Relaxed crystal structures

AlC4N2H4Br3 (C2/c), relaxed in r2SCAN+D4:
{"group": "C2/c", "cell": {"a": 11.159, "b": 6.77, "c": 11.747, "beta": 104.34}, "sites": [["Al", "4e", 0, 0.2124, 0.25], ["C", "8f", 0.1709, 0.0995, 0.4852], ["C", "8f", 0.2347, 0.383, 0.4138], ["N", "8f", 0.1551, 0.2319, 0.3982], ["H", "8f", 0.1082, 0.0245, 0.9737], ["H", "8f", 0.2233, 0.4923, 0.345], ["Br", "4e", 0, 0.869, 0.25], ["Br", "8f", 0.1129, 0.3622, 0.1303]]}

Al7SbC32N16H32Br24 (C2), relaxed in r2SCAN+D4:
{"group": "C2", "cell": {"a": 22.707, "b": 13.618, "c": 14.227, "beta": 126.84}, "sites": [["Al", "2a", 0, 0, 0], ["Al", "2a", 0, 0.4959, 0], ["Al", "2b", 0, 0.0356, 0.5], ["Al", "4c", 0.2449, 0.7831, 0.4997], ["Al", "4c", 0.2498, 0.2505, 0.9951], ["Sb", "2b", 0, 0.4805, 0.5], ["C", "4c", 0.0298, 0.0952, 0.7346], ["C", "4c", 0.0308, 0.9431, 0.2355], ["C", "4c", 0.033, 0.0864, 0.8345], ["C", "4c", 0.0341, 0.952, 0.3356], ["C", "4c", 0.0395, 0.5671, 0.7472], ["C", "4c", 0.0418, 0.4401, 0.2316], ["C", "4c", 0.043, 0.5651, 0.8474], ["C", "4c", 0.0453, 0.442, 0.3316], ["C", "4c", 0.2066, 0.8265, 0.161], ["C", "4c", 0.2081, 0.8327, 0.2597], ["C", "4c", 0.2152, 0.2011, 0.6607], ["C", "4c", 0.2151, 0.7039, 0.6703], ["C", "4c", 0.2164, 0.1951, 0.7589], ["C", "4c", 0.2156, 0.3389, 0.1606], ["C", "4c", 0.2196, 0.6964, 0.7714], ["C", "4c", 0.2206, 0.3468, 0.2623], ["N", "4c", 0.0028, 0.01, 0.8503], ["N", "4c", 0.0029, 0.5009, 0.858], ["N", "4c", 0.0039, 0.0283, 0.3514], ["N", "4c", 0.0042, 0.5054, 0.3404], ["N", "4c", 0.2443, 0.7575, 0.1508], ["N", "4c", 0.2448, 0.7794, 0.6523], ["N", "4c", 0.2456, 0.2633, 0.1431], ["N", "4c", 0.2472, 0.7705, 0.3497], ["H", "4c", 0.0545, 0.1579, 0.7237], ["H", "4c", 0.0548, 0.88, 0.224], ["H", "4c", 0.0604, 0.1417, 0.9025], ["H", "4c", 0.0615, 0.8966, 0.4035], ["H", "4c", 0.0714, 0.6189, 0.7372], ["H", "4c", 0.0741, 0.3883, 0.2223], ["H", "4c", 0.0783, 0.6146, 0.9196], ["H", "4c", 0.0809, 0.3928, 0.4043], ["H", "4c", 0.1748, 0.8783, 0.0899], ["H", "4c", 0.1783, 0.8906, 0.2665], ["H", "4c", 0.1835, 0.1494, 0.5895], ["H", "4c", 0.186, 0.138, 0.7655], ["H", "4c", 0.1873, 0.3943, 0.0929], ["H", "4c", 0.1872, 0.6478, 0.6035], ["H", "4c", 0.1956, 0.634, 0.7839], ["H", "4c", 0.1972, 0.4095, 0.2757], ["Br", "2a", 0, 0.3238, 0], ["Br", "2a", 0, 0.8295, 0], ["Br", "2b", 0, 0.207, 0.5], ["Br", "2b", 0, 0.6686, 0.5], ["Br", "4c", 0.1138, 0.9586, 0.6203], ["Br", "4c", 0.1153, 0.5735, 0.1234], ["Br", "4c", 0.116, 0.0723, 0.1197], ["Br", "4c", 0.1297, 0.7076, 0.3841], ["Br", "4c", 0.1313, 0.8146, 0.8788], ["Br", "4c", 0.1353, 0.3275, 0.8742], ["Br", "4c", 0.1395, 0.2088, 0.379], ["Br", "4c", 0.1491, 0.4708, 0.6473], ["Br", "4c", 0.2444, 0.0799, 0.9915], ["Br", "4c", 0.2441, 0.9534, 0.4955]]}

Al8C32AsN15H32Br24 (P1), relaxed in r2SCAN+D4:
{"group": "P1", "cell": {"a": 13.78, "b": 13.101, "c": 13.131, "alpha": 117.45, "beta": 94.81, "gamma": 115.82}, "sites": [["Al", "1a", 0.25, 0.2312, 0.7312], ["Al", "1a", 0.7863, 0.8077, 0.2915], ["Al", "1a", 0.287, 0.7745, 0.2548], ["Al", "1a", 0.7904, 0.3076, 0.7868], ["Al", "1a", 0.2885, 0.7793, 0.7568], ["Al", "1a", 0.7864, 0.3124, 0.2902], ["Al", "1a", 0.2788, 0.2707, 0.2477], ["Al", "1a", 0.7951, 0.8201, 0.8065], ["C", "1a", 0.5128, 0.4143, 0.2182], ["C", "1a", 0.5779, 0.6892, 0.8302], ["C", "1a", 0.054, 0.5195, 0.6664], ["C", "1a", 1.0225, 0.5709, 0.3794], ["C", "1a", 0.4685, 0.5926, 0.8061], ["C", "1a", 0.6141, 0.5199, 0.2333], ["C", "1a", 0.1123, 0.149, 0.8653], ["C", "1a", 0.9503, 0.9209, 0.1712], ["C", "1a", 0.5248, 0.9243, 0.7378], ["C", "1a", 0.5512, 0.1643, 0.3128], ["C", "1a", 0.048, 1.0091, 0.1641], ["C", "1a", 1.0167, 0.0675, 0.8786], ["C", "1a", 0.4522, 0.0596, 0.3018], ["C", "1a", 0.6248, 1.0277, 0.7485], ["C", "1a", 0.1223, 0.6587, 0.3747], ["C", "1a", 0.9549, 0.4294, 0.6698], ["C", "1a", 0.5222, 0.9219, 0.2309], ["C", "1a", 0.5521, 0.1633, 0.8056], ["C", "1a", 0.0334, 0.9898, 0.657], ["C", "1a", 1.0182, 0.0728, 0.3777], ["C", "1a", 0.452, 0.0599, 0.7949], ["C", "1a", 0.6212, 1.0267, 0.2418], ["C", "1a", 0.125, 0.6577, 0.8749], ["C", "1a", 0.9513, 0.4286, 0.1712], ["C", "1a", 0.5546, 0.4255, 0.7103], ["C", "1a", 0.5538, 0.665, 0.3238], ["C", "1a", 0.051, 0.5165, 0.1665], ["C", "1a", 1.0257, 0.5676, 0.8782], ["C", "1a", 0.4524, 0.5594, 0.3086], ["C", "1a", 0.651, 0.5471, 0.748], ["C", "1a", 0.1157, 0.1609, 0.3706], ["C", "1a", 0.9377, 0.9091, 0.6707], ["As", "1a", 0.4211, 0.414, 0.7251], ["N", "1a", 0.6353, 0.6462, 0.2863], ["N", "1a", 0.1203, 0.1094, 0.7543], ["N", "1a", 0.9345, 0.9521, 0.2782], ["N", "1a", 0.4368, 0.9372, 0.2605], ["N", "1a", 0.6394, 0.1482, 0.7829], ["N", "1a", 0.1374, 0.632, 0.2679], ["N", "1a", 0.9397, 0.4528, 0.7759], ["N", "1a", 0.4375, 0.9394, 0.7607], ["N", "1a", 0.6367, 0.149, 0.2833], ["N", "1a", 0.1402, 0.6342, 0.7687], ["N", "1a", 0.9361, 0.4554, 0.2779], ["N", "1a", 0.4309, 0.433, 0.2552], ["N", "1a", 0.6632, 0.67, 0.8031], ["N", "1a", 0.1317, 0.1295, 0.2635], ["N", "1a", 0.9294, 0.9485, 0.7815], ["H", "1a", 1.0118, 0.5954, 0.4667], ["H", "1a", 0.0645, 0.4975, 0.5795], ["H", "1a", 0.6016, 0.7942, 0.8761], ["H", "1a", 0.4971, 0.3129, 0.1745], ["H", "1a", 0.4086, 0.6229, 0.833], ["H", "1a", 0.6787, 0.5021, 0.2023], ["H", "1a", 0.1824, 0.2462, 0.9437], ["H", "1a", 0.8843, 0.8239, 0.0892], ["H", "1a", 1.0097, 0.0988, 0.968], ["H", "1a", 0.059, 0.9808, 0.0766], ["H", "1a", 0.5621, 0.2627, 0.3475], ["H", "1a", 0.5148, 0.8275, 0.7091], ["H", "1a", 0.3844, 0.0747, 0.3265], ["H", "1a", 0.6938, 1.0125, 0.729], ["H", "1a", 0.1907, 0.7515, 0.4581], ["H", "1a", 0.887, 0.3371, 0.5857], ["H", "1a", 1.0067, 0.1009, 0.465], ["H", "1a", 0.041, 0.9579, 0.5676], ["H", "1a", 0.5623, 0.2602, 0.8341], ["H", "1a", 0.5114, 0.8236, 0.1962], ["H", "1a", 0.3828, 0.0745, 0.8141], ["H", "1a", 0.6888, 1.0114, 0.2168], ["H", "1a", 0.193, 0.7499, 0.9589], ["H", "1a", 0.883, 0.3356, 0.0878], ["H", "1a", 1.0149, 0.5899, 0.9651], ["H", "1a", 0.0617, 0.4919, 0.0792], ["H", "1a", 0.5695, 0.7665, 0.3677], ["H", "1a", 0.5571, 0.3342, 0.6651], ["H", "1a", 0.3879, 0.5774, 0.3399], ["H", "1a", 0.7271, 0.5478, 0.7323], ["H", "1a", 0.1815, 0.2582, 0.4524], ["H", "1a", 0.8674, 0.8122, 0.5924], ["Br", "1a", 0.2866, 0.6034, 0.0851], ["Br", "1a", 0.7884, 0.4794, 0.9532], ["Br", "1a", 0.1541, 0.3342, 0.711], ["Br", "1a", 0.8984, 0.7261, 0.3215], ["Br", "1a", 0.3896, 0.3356, 0.9208], ["Br", "1a", 0.668, 0.731, 0.1031], ["Br", "1a", 0.2566, 0.068, 0.5614], ["Br", "1a", 0.7927, 0.9782, 0.4669], ["Br", "1a", 0.171, 0.8466, 0.211], ["Br", "1a", 0.906, 0.2375, 0.8348], ["Br", "1a", 0.4033, 0.8526, 0.4455], ["Br", "1a", 0.6785, 0.2168, 0.5893], ["Br", "1a", 0.2749, 0.1001, 0.0746], ["Br", "1a", 0.8078, 1.0006, 0.9824], ["Br", "1a", 0.1715, 0.8505, 0.7142], ["Br", "1a", 0.9024, 0.2404, 0.3339], ["Br", "1a", 0.4044, 0.8637, 0.9502], ["Br", "1a", 0.6704, 0.2357, 0.0998], ["Br", "1a", 0.2874, 0.6079, 0.5863], ["Br", "1a", 0.7866, 0.483, 0.4605], ["Br", "1a", 0.1671, 0.3505, 0.2129], ["Br", "1a", 0.9257, 0.7569, 0.8431], ["Br", "1a", 0.3974, 0.3467, 0.4364], ["Br", "1a", 0.6681, 0.7432, 0.6166]]}

YAl7C32N16H32Br24 (C2), relaxed in r2SCAN+D4:
{"group": "C2", "cell": {"a": 22.554, "b": 13.649, "c": 14.238, "beta": 126.41}, "sites": [["Y", "2a", 0, 0, 0], ["Al", "2a", 0, 0.497, 0], ["Al", "2b", 0, 0.4542, 0.5], ["Al", "2b", 0, 0.9466, 0.5], ["Al", "4c", 0.2472, 0.2392, 0.998], ["Al", "4c", 0.2485, 0.2057, 0.4996], ["C", "4c", 0.0301, 0.3985, 0.7357], ["C", "4c", 0.0305, 0.5515, 0.2352], ["C", "4c", 0.0335, 0.4086, 0.8356], ["C", "4c", 0.0337, 0.5415, 0.3349], ["C", "4c", 0.0342, 0.8927, 0.7268], ["C", "4c", 0.0345, 0.0392, 0.2494], ["C", "4c", 0.0389, 0.0299, 0.3497], ["C", "4c", 0.0388, 0.9026, 0.8272], ["C", "4c", 0.2066, 0.284, 0.6588], ["C", "4c", 0.2092, 0.2906, 0.7583], ["C", "4c", 0.2142, 0.659, 0.1643], ["C", "4c", 0.2166, 0.6526, 0.2635], ["C", "4c", 0.2196, 0.153, 0.1693], ["C", "4c", 0.2204, 0.7928, 0.6684], ["C", "4c", 0.2229, 0.1446, 0.2693], ["C", "4c", 0.224, 0.8014, 0.7687], ["N", "4c", 0.0034, 0.4647, 0.3503], ["N", "4c", 0.0032, 0.4855, 0.8509], ["N", "4c", 0.0041, 0.9757, 0.8382], ["N", "4c", 0.0049, 0.9561, 0.3614], ["N", "4c", 0.2437, 0.2147, 0.647], ["N", "4c", 0.2457, 0.2318, 0.1492], ["N", "4c", 0.2472, 0.7143, 0.6488], ["N", "4c", 0.2488, 0.2286, 0.8476], ["H", "4c", 0.0541, 0.3352, 0.7245], ["H", "4c", 0.0549, 0.6146, 0.2244], ["H", "4c", 0.0607, 0.3539, 0.9036], ["H", "4c", 0.061, 0.5963, 0.403], ["H", "4c", 0.0618, 0.0994, 0.2396], ["H", "4c", 0.0615, 0.8334, 0.7164], ["H", "4c", 0.0696, 0.0814, 0.4207], ["H", "4c", 0.0705, 0.8519, 0.8991], ["H", "4c", 0.1745, 0.3356, 0.5882], ["H", "4c", 0.1798, 0.3485, 0.7664], ["H", "4c", 0.182, 0.6076, 0.0937], ["H", "4c", 0.1867, 0.5953, 0.2712], ["H", "4c", 0.1958, 0.0949, 0.1053], ["H", "4c", 0.1959, 0.8503, 0.6036], ["H", "4c", 0.2019, 0.0798, 0.2839], ["H", "4c", 0.2029, 0.866, 0.7833], ["Br", "2a", 0, 0.1927, 0], ["Br", "2a", 0, 0.6672, 0], ["Br", "2b", 0, 0.2841, 0.5], ["Br", "2b", 0, 0.7753, 0.5], ["Br", "4c", 0.1163, 0.023, 0.6251], ["Br", "4c", 0.1155, 0.5272, 0.6188], ["Br", "4c", 0.1167, 0.4266, 0.1198], ["Br", "4c", 0.1319, 0.1636, 0.8835], ["Br", "4c", 0.1318, 0.9151, 0.1339], ["Br", "4c", 0.1327, 0.2782, 0.3774], ["Br", "4c", 0.1374, 0.6645, 0.8829], ["Br", "4c", 0.1366, 0.7814, 0.3827], ["Br", "4c", 0.2467, 0.409, 0.9953], ["Br", "4c", 0.2497, 0.0356, 0.5023]]}

BiAl7C32N16H32Br24 (C2), relaxed in r2SCAN+D4:
{"group": "C2", "cell": {"a": 22.821, "b": 13.508, "c": 14.289, "beta": 126.73}, "sites": [["Bi", "2a", 0, 0, 0], ["Al", "2a", 0, 0.5522, 0], ["Al", "2b", 0, 0.0114, 0.5], ["Al", "2b", 0, 0.5158, 0.5], ["Al", "4c", 0.2443, 0.2963, 0.9981], ["Al", "4c", 0.2494, 0.2655, 0.5034], ["C", "4c", 0.0304, 0.4585, 0.7356], ["C", "4c", 0.0299, 0.6121, 0.2347], ["C", "4c", 0.033, 0.603, 0.3342], ["C", "4c", 0.0336, 0.4677, 0.8352], ["C", "4c", 0.0378, 0.087, 0.2492], ["C", "4c", 0.0416, 0.0841, 0.3493], ["C", "4c", 0.0419, 0.9567, 0.729], ["C", "4c", 0.0458, 0.9599, 0.8288], ["C", "4c", 0.2043, 0.3393, 0.6589], ["C", "4c", 0.2057, 0.3447, 0.7572], ["C", "4c", 0.2149, 0.216, 0.1694], ["C", "4c", 0.2153, 0.7152, 0.1623], ["C", "4c", 0.2164, 0.7101, 0.26], ["C", "4c", 0.2171, 0.8531, 0.6635], ["C", "4c", 0.2192, 0.2089, 0.2701], ["C", "4c", 0.2218, 0.8606, 0.7646], ["N", "4c", 0.0026, 0.0179, 0.3601], ["N", "4c", 0.0029, 0.5259, 0.3499], ["N", "4c", 0.0036, 0.5449, 0.8511], ["N", "4c", 0.0053, 0.0245, 0.8374], ["N", "4c", 0.2433, 0.2719, 0.6494], ["N", "4c", 0.2441, 0.2922, 0.151], ["N", "4c", 0.2459, 0.2832, 0.8475], ["N", "4c", 0.2467, 0.7769, 0.6454], ["H", "4c", 0.0542, 0.3948, 0.7242], ["H", "4c", 0.0544, 0.6753, 0.2241], ["H", "4c", 0.0602, 0.6586, 0.4019], ["H", "4c", 0.0608, 0.412, 0.9027], ["H", "4c", 0.069, 0.14, 0.2387], ["H", "4c", 0.0733, 0.9039, 0.7191], ["H", "4c", 0.0764, 0.134, 0.4212], ["H", "4c", 0.0814, 0.9107, 0.9016], ["H", "4c", 0.1717, 0.3908, 0.5878], ["H", "4c", 0.1749, 0.4016, 0.7634], ["H", "4c", 0.1825, 0.6641, 0.0908], ["H", "4c", 0.185, 0.6541, 0.266], ["H", "4c", 0.1875, 0.159, 0.1035], ["H", "4c", 0.1893, 0.9094, 0.5967], ["H", "4c", 0.1955, 0.1459, 0.2829], ["H", "4c", 0.1987, 0.9238, 0.7784], ["Br", "2a", 0, 0.1964, 0], ["Br", "2a", 0, 0.7257, 0], ["Br", "2b", 0, 0.3439, 0.5], ["Br", "2b", 0, 0.8377, 0.5], ["Br", "4c", 0.1131, 0.4753, 0.1189], ["Br", "4c", 0.1152, 0.588, 0.6188], ["Br", "4c", 0.1157, 0.0877, 0.6235], ["Br", "4c", 0.1298, 0.2205, 0.8842], ["Br", "4c", 0.1321, 0.3326, 0.3788], ["Br", "4c", 0.137, 0.8432, 0.3778], ["Br", "4c", 0.1403, 0.7233, 0.8813], ["Br", "4c", 0.1508, 0.978, 0.1491], ["Br", "4c", 0.2427, 0.4677, 0.9932], ["Br", "4c", 0.2457, 0.5938, 0.4929]]}

Al8C32PN15H32Br24 (P1), relaxed in r2SCAN+D4:
{"group": "P1", "cell": {"a": 13.706, "b": 13.102, "c": 13.113, "alpha": 117.64, "beta": 94.71, "gamma": 115.86}, "sites": [["Al", "1a", 0.25, 0.2312, 0.7312], ["Al", "1a", 0.7756, 0.7975, 0.2798], ["Al", "1a", 0.2769, 0.7652, 0.2444], ["Al", "1a", 0.7799, 0.2994, 0.7781], ["Al", "1a", 0.2786, 0.7679, 0.7455], ["Al", "1a", 0.7772, 0.3019, 0.2804], ["Al", "1a", 0.2716, 0.2621, 0.2407], ["Al", "1a", 0.7803, 0.8057, 0.7882], ["C", "1a", 0.5067, 0.4067, 0.2149], ["C", "1a", 0.5589, 0.6718, 0.8109], ["C", "1a", 0.0445, 0.5068, 0.6558], ["C", "1a", 1.0134, 0.5612, 0.3698], ["C", "1a", 0.4525, 0.574, 0.7949], ["C", "1a", 0.6075, 0.5119, 0.2282], ["C", "1a", 0.1037, 0.1404, 0.8584], ["C", "1a", 0.9391, 0.913, 0.1599], ["C", "1a", 0.5136, 0.9128, 0.7221], ["C", "1a", 0.5418, 0.1549, 0.3036], ["C", "1a", 0.0379, 1.0019, 0.1541], ["C", "1a", 1.0057, 0.0564, 0.8678], ["C", "1a", 0.4421, 0.05, 0.2923], ["C", "1a", 0.6137, 1.0171, 0.7333], ["C", "1a", 0.1131, 0.6495, 0.3648], ["C", "1a", 0.945, 0.4172, 0.66], ["C", "1a", 0.5121, 0.9117, 0.2201], ["C", "1a", 0.5429, 0.155, 0.8008], ["C", "1a", 0.0288, 0.9857, 0.649], ["C", "1a", 1.0096, 0.0601, 0.3683], ["C", "1a", 0.4428, 0.0506, 0.7896], ["C", "1a", 0.6118, 1.0167, 0.2313], ["C", "1a", 0.1149, 0.6497, 0.8647], ["C", "1a", 0.9414, 0.4178, 0.1609], ["C", "1a", 0.5368, 0.4137, 0.7074], ["C", "1a", 0.5416, 0.6536, 0.3076], ["C", "1a", 0.0411, 0.5062, 0.1559], ["C", "1a", 1.0152, 0.5603, 0.8689], ["C", "1a", 0.4406, 0.5484, 0.2944], ["C", "1a", 0.6327, 0.531, 0.7334], ["C", "1a", 0.1083, 0.1489, 0.3625], ["C", "1a", 0.9306, 0.9023, 0.6587], ["P", "1a", 0.4162, 0.4104, 0.7328], ["N", "1a", 0.6257, 0.6363, 0.2747], ["N", "1a", 0.1151, 0.1045, 0.7488], ["N", "1a", 0.9241, 0.9415, 0.2672], ["N", "1a", 0.4264, 0.9273, 0.2502], ["N", "1a", 0.6293, 0.1394, 0.7731], ["N", "1a", 0.1278, 0.6225, 0.2576], ["N", "1a", 0.9293, 0.4435, 0.7667], ["N", "1a", 0.4273, 0.9285, 0.75], ["N", "1a", 0.6276, 0.1394, 0.2736], ["N", "1a", 0.1304, 0.6235, 0.7579], ["N", "1a", 0.9266, 0.4449, 0.2681], ["N", "1a", 0.4223, 0.4239, 0.2475], ["N", "1a", 0.6446, 0.6533, 0.7829], ["N", "1a", 0.1234, 0.1203, 0.2551], ["N", "1a", 0.9189, 0.938, 0.7682], ["H", "1a", 1.003, 0.5858, 0.4575], ["H", "1a", 0.0554, 0.4827, 0.5685], ["H", "1a", 0.5785, 0.7746, 0.8501], ["H", "1a", 0.4933, 0.3066, 0.1761], ["H", "1a", 0.391, 0.6022, 0.8213], ["H", "1a", 0.6742, 0.4952, 0.2007], ["H", "1a", 0.173, 0.2369, 0.9391], ["H", "1a", 0.8716, 0.8177, 0.0767], ["H", "1a", 0.9962, 0.0853, 0.9563], ["H", "1a", 0.0484, 0.9759, 0.0664], ["H", "1a", 0.553, 0.2536, 0.3391], ["H", "1a", 0.5026, 0.8146, 0.6887], ["H", "1a", 0.3742, 0.0653, 0.3175], ["H", "1a", 0.6818, 1.0015, 0.7096], ["H", "1a", 0.1818, 0.743, 0.4484], ["H", "1a", 0.8773, 0.3233, 0.5761], ["H", "1a", 0.9988, 0.086, 0.4559], ["H", "1a", 0.0387, 0.9562, 0.5606], ["H", "1a", 0.554, 0.2532, 0.8339], ["H", "1a", 0.5009, 0.8131, 0.1847], ["H", "1a", 0.3744, 0.0659, 0.8131], ["H", "1a", 0.6796, 1.0012, 0.2059], ["H", "1a", 0.1827, 0.7436, 0.9486], ["H", "1a", 0.8728, 0.3242, 0.0773], ["H", "1a", 1.0041, 0.5846, 0.9561], ["H", "1a", 0.0515, 0.4815, 0.0683], ["H", "1a", 0.5549, 0.7537, 0.3465], ["H", "1a", 0.5377, 0.321, 0.6658], ["H", "1a", 0.374, 0.5651, 0.322], ["H", "1a", 0.7065, 0.5277, 0.7127], ["H", "1a", 0.1758, 0.2444, 0.4455], ["H", "1a", 0.861, 0.8061, 0.5781], ["Br", "1a", 0.2758, 0.5936, 0.0732], ["Br", "1a", 0.7787, 0.4715, 0.9462], ["Br", "1a", 0.1481, 0.3265, 0.7031], ["Br", "1a", 0.891, 0.7203, 0.3145], ["Br", "1a", 0.3833, 0.3286, 0.924], ["Br", "1a", 0.6567, 0.7194, 0.0901], ["Br", "1a", 0.2594, 0.0683, 0.5619], ["Br", "1a", 0.7797, 0.9689, 0.4538], ["Br", "1a", 0.1599, 0.8379, 0.2031], ["Br", "1a", 0.8961, 0.228, 0.8235], ["Br", "1a", 0.395, 0.8428, 0.4347], ["Br", "1a", 0.6659, 0.2122, 0.5819], ["Br", "1a", 0.2689, 0.0905, 0.0682], ["Br", "1a", 0.7886, 0.9838, 0.9633], ["Br", "1a", 0.1607, 0.8395, 0.7047], ["Br", "1a", 0.894, 0.2291, 0.322], ["Br", "1a", 0.3963, 0.8509, 0.9383], ["Br", "1a", 0.6597, 0.2252, 0.0901], ["Br", "1a", 0.2773, 0.5962, 0.574], ["Br", "1a", 0.7781, 0.4733, 0.452], ["Br", "1a", 0.1565, 0.3376, 0.2018], ["Br", "1a", 0.9089, 0.7421, 0.8289], ["Br", "1a", 0.39, 0.3393, 0.4305], ["Br", "1a", 0.6566, 0.7293, 0.5972]]}

ScAl7C32N16H32Br24 (C2), relaxed in r2SCAN+D4:
{"group": "C2", "cell": {"a": 22.458, "b": 13.571, "c": 14.164, "beta": 126.21}, "sites": [["Sc", "2a", 0, 0, 0], ["Al", "2a", 0, 0.5004, 0], ["Al", "2b", 0, 0.4611, 0.5], ["Al", "2b", 0, 0.9576, 0.5], ["Al", "4c", 0.2494, 0.212, 0.5], ["Al", "4c", 0.2486, 0.2468, 0.9991], ["C", "4c", 0.0311, 0.4047, 0.7353], ["C", "4c", 0.0313, 0.5565, 0.2352], ["C", "4c", 0.0335, 0.0511, 0.2439], ["C", "4c", 0.0334, 0.9026, 0.7298], ["C", "4c", 0.0344, 0.4139, 0.8356], ["C", "4c", 0.0345, 0.5474, 0.3354], ["C", "4c", 0.0373, 0.0421, 0.3444], ["C", "4c", 0.0373, 0.9119, 0.8303], ["C", "4c", 0.21, 0.293, 0.6611], ["C", "4c", 0.2128, 0.3004, 0.7612], ["C", "4c", 0.2141, 0.6643, 0.1639], ["C", "4c", 0.2166, 0.1615, 0.1664], ["C", "4c", 0.2168, 0.657, 0.2638], ["C", "4c", 0.2169, 0.7978, 0.6657], ["C", "4c", 0.2199, 0.1531, 0.2669], ["C", "4c", 0.2204, 0.8062, 0.7663], ["N", "4c", 0.0034, 0.4711, 0.351], ["N", "4c", 0.0033, 0.4902, 0.8512], ["N", "4c", 0.0042, 0.9674, 0.3578], ["N", "4c", 0.0036, 0.9861, 0.8433], ["N", "4c", 0.2451, 0.2211, 0.6478], ["N", "4c", 0.2462, 0.2384, 0.1489], ["N", "4c", 0.2468, 0.721, 0.6484], ["N", "4c", 0.2491, 0.7365, 0.1504], ["H", "4c", 0.0559, 0.3419, 0.724], ["H", "4c", 0.0563, 0.6192, 0.224], ["H", "4c", 0.0601, 0.1121, 0.2335], ["H", "4c", 0.0601, 0.842, 0.7191], ["H", "4c", 0.0623, 0.359, 0.9039], ["H", "4c", 0.0625, 0.6023, 0.4037], ["H", "4c", 0.067, 0.0952, 0.4144], ["H", "4c", 0.0677, 0.8592, 0.9008], ["H", "4c", 0.1792, 0.346, 0.5913], ["H", "4c", 0.1831, 0.6114, 0.094], ["H", "4c", 0.1848, 0.36, 0.7707], ["H", "4c", 0.1886, 0.5977, 0.2731], ["H", "4c", 0.1899, 0.1052, 0.0997], ["H", "4c", 0.1898, 0.8538, 0.5987], ["H", "4c", 0.1962, 0.0899, 0.2796], ["H", "4c", 0.1966, 0.8694, 0.7791], ["Br", "2a", 0, 0.1828, 0], ["Br", "2a", 0, 0.6717, 0], ["Br", "2b", 0, 0.2899, 0.5], ["Br", "2b", 0, 0.7856, 0.5], ["Br", "4c", 0.1163, 0.4273, 0.1194], ["Br", "4c", 0.1158, 0.5351, 0.6191], ["Br", "4c", 0.1166, 0.0329, 0.623], ["Br", "4c", 0.1249, 0.9217, 0.1279], ["Br", "4c", 0.1327, 0.1719, 0.8821], ["Br", "4c", 0.1335, 0.286, 0.3791], ["Br", "4c", 0.1351, 0.7875, 0.3813], ["Br", "4c", 0.1356, 0.6722, 0.8815], ["Br", "4c", 0.2485, 0.4179, 0.9977], ["Br", "4c", 0.25, 0.0409, 0.5013]]}

LuAl7C32N16H32Br24 (C2), relaxed in r2SCAN+D4:
{"group": "C2", "cell": {"a": 22.522, "b": 13.612, "c": 14.212, "beta": 126.32}, "sites": [["Lu", "2a", 0, 0, 0], ["Al", "2a", 0, 0.4989, 0], ["Al", "2b", 0, 0.4575, 0.5], ["Al", "2b", 0, 0.952, 0.5], ["Al", "4c", 0.2478, 0.2428, 0.9984], ["Al", "4c", 0.2489, 0.2089, 0.4998], ["C", "4c", 0.0305, 0.4015, 0.7355], ["C", "4c", 0.0308, 0.5541, 0.2352], ["C", "4c", 0.0341, 0.0453, 0.2475], ["C", "4c", 0.0338, 0.4112, 0.8355], ["C", "4c", 0.0339, 0.5445, 0.3351], ["C", "4c", 0.0338, 0.8978, 0.7279], ["C", "4c", 0.0382, 0.0361, 0.3478], ["C", "4c", 0.0381, 0.9075, 0.8282], ["C", "4c", 0.2078, 0.2881, 0.6596], ["C", "4c", 0.2105, 0.295, 0.7593], ["C", "4c", 0.2141, 0.6618, 0.1641], ["C", "4c", 0.2166, 0.6551, 0.2636], ["C", "4c", 0.2184, 0.1569, 0.1681], ["C", "4c", 0.219, 0.7954, 0.6674], ["C", "4c", 0.2217, 0.1485, 0.2682], ["C", "4c", 0.2225, 0.8039, 0.7677], ["N", "4c", 0.0034, 0.4678, 0.3506], ["N", "4c", 0.0032, 0.4879, 0.851], ["N", "4c", 0.0039, 0.9812, 0.84], ["N", "4c", 0.0046, 0.9618, 0.3601], ["N", "4c", 0.2443, 0.2179, 0.6473], ["N", "4c", 0.2459, 0.235, 0.149], ["N", "4c", 0.247, 0.7176, 0.6487], ["N", "4c", 0.2496, 0.2323, 0.8483], ["H", "4c", 0.0548, 0.3383, 0.7243], ["H", "4c", 0.0554, 0.617, 0.2242], ["H", "4c", 0.061, 0.1059, 0.2374], ["H", "4c", 0.0613, 0.3563, 0.9036], ["H", "4c", 0.0615, 0.5993, 0.4032], ["H", "4c", 0.0609, 0.8379, 0.7173], ["H", "4c", 0.0685, 0.0882, 0.4184], ["H", "4c", 0.0693, 0.856, 0.8996], ["H", "4c", 0.1761, 0.3402, 0.5893], ["H", "4c", 0.1815, 0.3534, 0.7679], ["H", "4c", 0.1822, 0.6098, 0.0937], ["H", "4c", 0.1872, 0.5971, 0.2718], ["H", "4c", 0.1934, 0.0994, 0.103], ["H", "4c", 0.1934, 0.8524, 0.6017], ["H", "4c", 0.1996, 0.0843, 0.2821], ["H", "4c", 0.2003, 0.868, 0.7816], ["Br", "2a", 0, 0.1892, 0], ["Br", "2a", 0, 0.6696, 0], ["Br", "2b", 0, 0.2869, 0.5], ["Br", "2b", 0, 0.7804, 0.5], ["Br", "4c", 0.1165, 0.4274, 0.1195], ["Br", "4c", 0.1156, 0.531, 0.6188], ["Br", "4c", 0.1165, 0.0277, 0.6243], ["Br", "4c", 0.1294, 0.9177, 0.1317], ["Br", "4c", 0.1323, 0.1675, 0.883], ["Br", "4c", 0.1332, 0.2824, 0.3782], ["Br", "4c", 0.1359, 0.7844, 0.3823], ["Br", "4c", 0.1366, 0.6685, 0.8823], ["Br", "4c", 0.2473, 0.4132, 0.9961], ["Br", "4c", 0.2497, 0.0383, 0.5018]]}
